Relaxed surfaces of PuS2 (P-3m1)

Miller indices refer to the conventional cell with roughly a = 4.0 Å, c = 5.7 Å. A slab's termination, or an adsorbate's site, needn't be the most stable one. Unless it was free, the lattice is the bulk crystal's, which may come from another functional.

A (0001) slab (2 Pu and 4 S atoms), relaxed in r2SCAN+rVV10:
6
Lattice="4.0321 0 0 -2.016 3.4919 0 0 0 23.6031" pbc="T T F"
S 2.016 1.164 7.606
Pu 0 0 8.94
S 0 2.328 10.276
S 2.016 1.164 13.328
Pu 0 0 14.663
S 0 2.328 15.997
